Relaxed surfaces of La4Au2O (Fd-3m)

Miller indices refer to the conventional cell with roughly a = 14.3 Å. A slab's termination, or an adsorbate's site, needn't be the most stable one. Unless it was free, the lattice is the bulk crystal's, which may come from another functional.

A (531) slab (40 Au, 80 La and 20 O atoms), relaxed in r2SCAN+rVV10 with the first 56 atoms held:
140
Lattice="17.3334 0 0 -2.8889 17.091 0 0 0 27.383" pbc="T T F"
Au 13.311 9.89 11.448
La 3.942 2.803 11.458
La 12.609 15.712 11.508
La 2.889 6.348 11.595
O 11.556 6.348 11.595
O 1.444 14.894 11.595
O 10.111 14.894 11.595
Au 9.8 2.806 11.743
La 1.836 9.893 11.732
La 7.613 14.075 11.683
La 12.609 3.993 12.106
Au 1.134 3.752 12.258
La -1.053 15.265 12.33
La 12.338 0.224 12.38
Au -0.622 11.614 12.386
La 4.996 11.496 12.604
O 0 0 12.791
La 8.667 0 12.791
Au 5.778 5.687 12.81
La -1.444 8.545 12.791
La 7.222 8.545 12.791
Au 8.667 11.404 12.772
La 9.449 5.595 12.978
Au 15.066 5.477 13.196
La 2.107 16.867 13.203
La 15.498 1.826 13.252
Au 13.311 13.339 13.325
La 1.836 13.098 13.477
Au 4.644 14.285 13.84
La 6.831 3.016 13.9
La 12.609 7.198 13.85
O 4.333 2.197 13.987
O 13 2.197 13.987
O 2.889 10.743 13.987
La 11.556 10.743 13.987
La 1.836 1.379 14.075
Au 1.134 7.201 14.135
La 10.502 14.288 14.124
La 3.942 8.388 14.498
Au 9.8 8.147 14.65
La 10.502 2.569 14.723
La 3.671 4.619 14.772
Au 8.045 16.009 14.778
La 13.662 15.89 14.997
La 0 4.395 15.183
O 8.667 4.395 15.183
Au 14.445 10.082 15.202
La -1.444 12.94 15.183
La 7.222 12.94 15.183
Au 0 15.799 15.165
La 0.782 9.99 15.37
La 13.662 4.171 15.595
La 6.831 6.221 15.644
Au 6.4 9.871 15.588
Au 7.533 0.643 15.717
La 13.391 0.402 15.869
La 5.068 2.809 7.828
Au 8.522 3.189 7.97
La 15.872 0.082 8.202
Au 3.166 14.479 8.165
La 6.308 13.744 8.316
La 7.505 0.295 8.371
La 12.314 10.219 8.394
La 1.791 3.772 8.541
La 5.767 7.821 8.526
La 2.143 8.148 8.468
O 14.142 8.917 8.456
Au 12.508 14.039 8.858
Au 4.22 5.346 9.053
La -1.151 9.719 9.13
La 3.896 11.272 9.082
La 9.805 15.41 9.116
O 3.05 1.919 9.226
La 11.163 1.916 9.18
Au 13.301 4.143 9.181
O 1.628 10.466 9.241
La 10.495 5.567 9.292
Au -1.999 15.396 9.508
La 0.996 16.712 9.548
O 10.266 10.536 9.569
La 7.877 10.737 9.759
Au 6.997 16.325 9.842
La 0.807 12.941 9.871
La 13.718 7.143 9.979
Au 8.18 7.23 10.196
Au 0.005 7.247 10.269
O 5.779 12.721 10.302
Au 14.287 1.382 10.366
La 7.165 4.254 10.402
La 16.101 4.366 10.523
La 14.523 12.555 10.637
La 0.817 1.159 10.65
Au 6.378 1.203 10.947
La 10.826 12.478 10.879
La 3.887 14.574 10.907
Au 4.621 8.967 11.032
La 10.57 8.687 11.166
Au 16.292 1.568 16.176
La 3.924 11.517 16.231
La 3.131 15.129 16.266
La 4.723 1.568 16.423
O 11.568 15.2 16.433
La 10.447 5.78 16.513
O 4.357 6.444 16.484
O 12.948 6.522 16.519
La 15.651 7.586 16.502
Au 9.864 11.801 16.72
La 12.589 12.839 16.745
Au 2.221 3.309 17.016
La 12.438 9.003 17.091
Au 1.043 12.438 17.113
La 1.813 6.756 17.27
La 8.644 9.159 17.309
La 8.057 3.242 17.435
O 0.327 8.727 17.421
La 6.879 16.951 17.478
Au 11.725 2.951 17.552
La 1.411 0.303 17.687
Au -2.341 14.366 17.74
Au 16.078 5.108 17.92
Au 5.481 14.172 17.938
La 9.239 14.455 17.852
La 5.001 8.317 18.017
La 4.812 4.588 18.287
La 15.362 11.175 18.323
Au 1.227 16.178 18.316
Au 7.674 6.334 18.421
O 5.997 2.535 18.535
O 13.015 11.016 18.476
O 4.254 10.539 18.626
La 12.46 15.761 18.634
La 14.922 2.478 18.66
Au 12.699 0.296 18.756
La 13.213 5.926 18.778
La 1.9 9.892 18.785
La 6.261 11.659 18.986
Au 10.615 7.675 19.059
La 2.642 13.675 19.321
La 6.501 0.49 19.379
La 11.083 11.16 19.548

A (511) slab (32 Au, 64 La and 16 O atoms), relaxed in r2SCAN+rVV10 with the first 48 atoms held:
112
Lattice="10.0075 0 0 -5.0037 26.0001 0 0 0 27.3152" pbc="T T F"
Au -2.502 19.4 11.785
La 0.677 24.726 11.849
La 4.326 24.726 11.849
La 2.502 16.15 12.105
Au 0.538 5.674 12.371
Au 4.465 5.674 12.371
La -0.677 14.133 12.53
La 5.681 14.133 12.53
Au 2.502 19.192 12.518
La 7.506 10.813 12.586
La 2.502 8.185 12.686
O 7.506 8.185 12.686
La 0 21.185 12.686
La 5.004 21.185 12.686
La 5.681 2.237 12.842
La 9.33 2.237 12.842
La 7.506 5.557 12.786
Au -2.502 23.178 12.854
Au 0.538 10.696 13.001
Au 4.465 10.696 13.001
La 2.502 0.221 13.267
La -0.677 17.645 13.523
La 5.681 17.645 13.523
Au 2.502 22.971 13.587
O 0 0 14.048
O 5.004 0 14.048
O -2.502 13 14.048
La 2.502 13 14.048
Au 2.502 3.029 14.509
La -0.677 8.356 14.573
La 5.681 8.356 14.573
La 2.502 25.779 14.828
Au 0.538 15.304 15.095
Au 4.465 15.304 15.095
Au 7.506 2.822 15.242
La -2.502 20.443 15.31
La -4.326 23.763 15.254
La -0.677 23.763 15.254
La 0 4.815 15.41
La 5.004 4.815 15.41
O -2.502 17.815 15.41
La 2.502 17.815 15.41
La -2.502 15.187 15.509
Au 2.502 6.808 15.578
La -0.677 11.867 15.566
La 5.681 11.867 15.566
Au 0.538 20.326 15.724
Au 4.465 20.326 15.724
La 7.506 6.962 8.036
O -0.297 6.515 8.83
O 5.301 6.515 8.83
La 2.502 6.614 9.073
O 2.502 20.009 9.153
La 0.417 15.268 9.252
La 4.586 15.268 9.252
Au 7.506 10.029 9.529
La 2.502 22.279 9.628
La -0.672 4.398 9.745
La 5.675 4.398 9.745
La 7.506 1.045 9.845
La -2.502 24.616 9.808
Au 2.502 9.304 9.914
La 0.641 18.944 9.942
La 4.363 18.944 9.942
La 0.342 11.503 10.023
La 4.662 11.503 10.023
Au -0.513 22.291 10.038
Au 5.516 22.291 10.038
Au -2.502 13.477 10.161
O 2.502 24.789 10.254
Au 0.728 1.146 10.481
Au 4.276 1.146 10.481
La -2.502 16.694 10.595
Au 2.502 13.558 10.716
La -0.629 7.988 10.803
La 5.632 7.988 10.803
O 7.506 3.26 11.244
O -0.029 16.347 11.241
O 5.032 16.347 11.241
La 2.502 3.598 11.42
La 2.502 9.789 15.996
La 0.617 1.307 16.242
La 4.387 1.307 16.242
Au 7.506 6.549 16.166
La 2.502 22.372 16.617
O -2.502 22.683 16.826
O 0.008 9.609 16.86
O 4.996 9.609 16.86
La -0.664 17.971 17.329
La 5.668 17.971 17.329
Au 2.502 12.399 17.432
La 7.506 9.278 17.492
Au 0.731 24.821 17.625
Au 4.273 24.821 17.625
O 2.502 1.3 17.882
Au 7.506 12.517 17.937
La 0.658 7.233 18.03
La 4.345 7.233 18.03
La 0.451 14.549 17.994
La 4.553 14.549 17.994
La 7.506 1.601 18.184
La -2.502 25.003 18.238
Au -0.356 3.877 18.27
Au 5.36 3.877 18.27
Au 2.502 16.915 18.256
La -0.73 21.835 18.31
La 5.734 21.835 18.31
Au -2.502 15.662 18.397
La 2.502 3.467 18.609
La 0.39 10.74 18.861
La 4.614 10.74 18.861
La 7.506 5.801 19.056

A (110) slab (24 Au, 48 La and 12 O atoms), relaxed in r2SCAN+rVV10 with the first 28 atoms held:
84
Lattice="10.0075 0 0 0 14.1527 0 0 0 28.8267" pbc="T T F"
La 0.677 5.307 12.824
La 4.326 5.307 12.824
La 5.681 8.845 12.824
La 9.33 8.845 12.824
Au 7.506 0.381 12.963
Au 2.502 13.772 12.963
O 2.502 3.538 13.501
La 7.506 3.538 13.501
La 2.502 10.615 13.501
O 7.506 10.615 13.501
Au 7.506 6.696 14.04
Au 2.502 7.457 14.04
La 0.677 1.769 14.179
La 4.326 1.769 14.179
La 5.681 12.384 14.179
La 9.33 12.384 14.179
O 0 0 16.003
O 5.004 0 16.003
La 7.506 0.811 16.003
Au 5.542 3.919 16.003
Au 9.469 3.919 16.003
La 2.502 4.349 16.003
La 0 7.076 16.003
La 5.004 7.076 16.003
La 7.506 9.803 16.003
Au 0.538 10.234 16.003
Au 4.465 10.234 16.003
La 2.502 13.342 16.003
La 0.734 1.996 7.8
La 4.27 1.996 7.8
La 5.737 12.157 7.8
La 9.274 12.157 7.8
Au 7.506 6.184 8.155
Au 2.502 7.969 8.155
O 2.502 3.617 8.529
O 7.506 10.536 8.529
Au 7.506 0.07 8.827
Au 2.502 14.082 8.827
La 7.506 3.097 8.918
La 2.502 11.056 8.918
La 0.707 5.377 9.107
La 4.297 5.377 9.107
La 5.71 8.776 9.107
La 9.301 8.776 9.107
La 0 0 10.871
La 5.004 0 10.871
O 0 7.076 10.928
O 5.004 7.076 10.928
La 2.502 2.721 11.038
La 7.506 6.247 11.019
La 2.502 7.906 11.019
La 7.506 11.432 11.038
Au 5.448 3.169 11.051
Au 9.563 3.169 11.051
Au 0.444 10.983 11.051
Au 4.56 10.983 11.051
La 0.685 1.741 17.866
La 4.319 1.741 17.866
La 5.689 12.412 17.866
La 9.322 12.412 17.866
Au 7.506 6.771 18.015
Au 2.502 7.382 18.015
La 7.506 3.676 18.299
La 2.502 10.477 18.299
O 2.502 3.448 18.623
O 7.506 10.705 18.623
Au 7.506 0.401 19.133
Au 2.502 13.751 19.133
La 0.636 5.335 19.217
La 4.367 5.335 19.217
La 5.64 8.818 19.217
La 9.371 8.818 19.217
Au 5.603 3.024 20.621
Au 9.408 3.024 20.621
Au 0.599 11.128 20.621
Au 4.404 11.128 20.621
O 0 7.076 20.668
O 5.004 7.076 20.668
La 0 0 21.016
La 5.004 0 21.016
La 2.502 2.885 20.962
La 7.506 11.267 20.962
La 7.506 6.258 21.062
La 2.502 7.895 21.062
